Relaxed structures from a DFT study of the aqueous equilibrium [Ni(H2O)6]²⁺ + HS⁻ ⇌ [Ni(HS)(H2O)5]⁺ + H2O; ligand, in any protonation state: sulfide

They can include metastable forms and fragments. Learned potentials proposed many of the starting structures.

A dissolved species (11 H, 1 Ni, 5 O and 1 S atoms, charge +1, triplet), relaxed in B3LYP-D4 in a continuum of water:
18
pbc="F F F"
Ni 0.009 -0.02 -0.125
S 1.312 0.433 -2.063
O -0.215 -2.053 -0.654
O -1.235 -0.458 1.565
O 1.613 -0.509 1.171
O -1.828 0.4 -1.11
O 0.128 1.981 0.55
H 2.092 0.28 1.474
H -0.07 -2.681 0.073
H -2.085 0.01 1.537
H 0.481 2.511 -0.185
H -1.806 1.183 -1.683
H -0.837 -0.213 2.416
H -0.727 2.383 0.774
H 0.469 -2.256 -1.316
H -2.121 -0.326 -1.684
H 2.533 0.404 -1.493
H 2.288 -1.068 0.753

A dissolved species (9 H, 1 Ni, 4 O and 1 S atoms, charge +1, triplet), relaxed in B3LYP-D4 in a continuum of water:
15
pbc="F F F"
Ni 0.284 -0.065 -0.264
S 2.401 -0.755 -0.68
O -0.251 0.892 1.498
O 0.608 1.857 -1.099
O -1.628 0.12 -1.08
O -0.471 -1.872 0.538
H 2.296 -2.029 -0.255
H -1.069 0.546 1.894
H 0.421 0.813 2.195
H 1.372 1.966 -1.688
H 0.712 2.54 -0.415
H -2.349 -0.236 -0.535
H -1.881 1.035 -1.285
H 0.058 -2.211 1.279
H -0.501 -2.602 -0.103

A dissolved species (11 H, 1 Ni, 5 O and 1 S atoms, charge +1, triplet), relaxed in B3LYP-D4 in a continuum of water:
18
pbc="F F F"
Ni -0.069 0.07 -0.138
S -0.735 -1.192 -2.042
O 0.495 1.264 1.55
O -2.066 0.373 0.478
O 1.973 -0.057 -0.678
O 0.145 -1.567 1.193
O -0.163 1.928 -1.167
H -0.693 -2.42 -1.489
H 1.102 0.815 2.16
H 0.948 2.083 1.294
H -2.233 0.222 1.423
H -2.623 -0.268 0.006
H 2.018 -0.711 -1.396
H 2.563 -0.393 0.018
H 0.703 -2.275 0.832
H -0.704 -1.995 1.391
H 0.395 1.972 -1.961
H -1.057 2.152 -1.473

A dissolved species with 12 outer waters (35 H, 1 Ni, 17 O and 1 S atoms, charge +1, triplet), relaxed in B3LYP-D4 in a continuum of water:
54
pbc="F F F"
Ni -0.664 -0.091 -0.383
S 0.545 0.531 -2.415
O -0.618 -2.144 -0.765
O -1.8 -0.615 1.38
O 1.112 -0.19 0.78
O -2.532 -0.078 -1.383
O -1.014 1.924 0.119
H 1.592 0.677 0.785
H -1.047 -2.724 -0.1
H -2.544 0.007 1.595
H -0.377 2.567 -0.256
H -2.749 0.793 -1.747
H -1.217 -0.625 2.174
H -1.153 2.192 1.06
H 0.17 -2.62 -1.127
H -2.56 -0.709 -2.151
H 1.788 0.186 -2.029
H 1.769 -0.828 0.399
O -1.571 2.768 2.657
H -0.99 2.442 3.395
H -1.632 3.729 2.763
O -3.723 1.153 2.113
H -3.059 1.841 2.356
H -4.208 1.525 1.361
O -0.024 1.699 4.598
H 0.146 0.817 4.185
H 0.849 2.112 4.685
O 3.078 -1.695 -0.378
H 3.619 -0.9 -0.628
H 3.637 -2.213 0.221
O 0.114 -2.103 -4.089
H 0.294 -1.214 -3.681
H 0.367 -2.015 -5.021
O 0.202 -0.667 3.271
H 0.719 -0.572 2.431
H 0.471 -1.509 3.667
O 4.37 0.635 -0.893
H 4.283 0.929 -1.813
H 3.783 1.235 -0.376
O -2.581 -1.894 -3.396
H -1.665 -2.024 -3.736
H -3.106 -1.638 -4.169
O 0.968 3.382 -1.174
H 0.976 4.212 -1.674
H 0.906 2.647 -1.835
O 2.571 2.108 0.616
H 2.842 2.613 1.397
H 2.073 2.733 0.038
O 1.509 -3.351 -1.951
H 2.176 -2.736 -1.57
H 1.245 -2.977 -2.816
O -2.128 -3.333 1.24
H -2.231 -2.364 1.387
H -2.98 -3.629 0.884
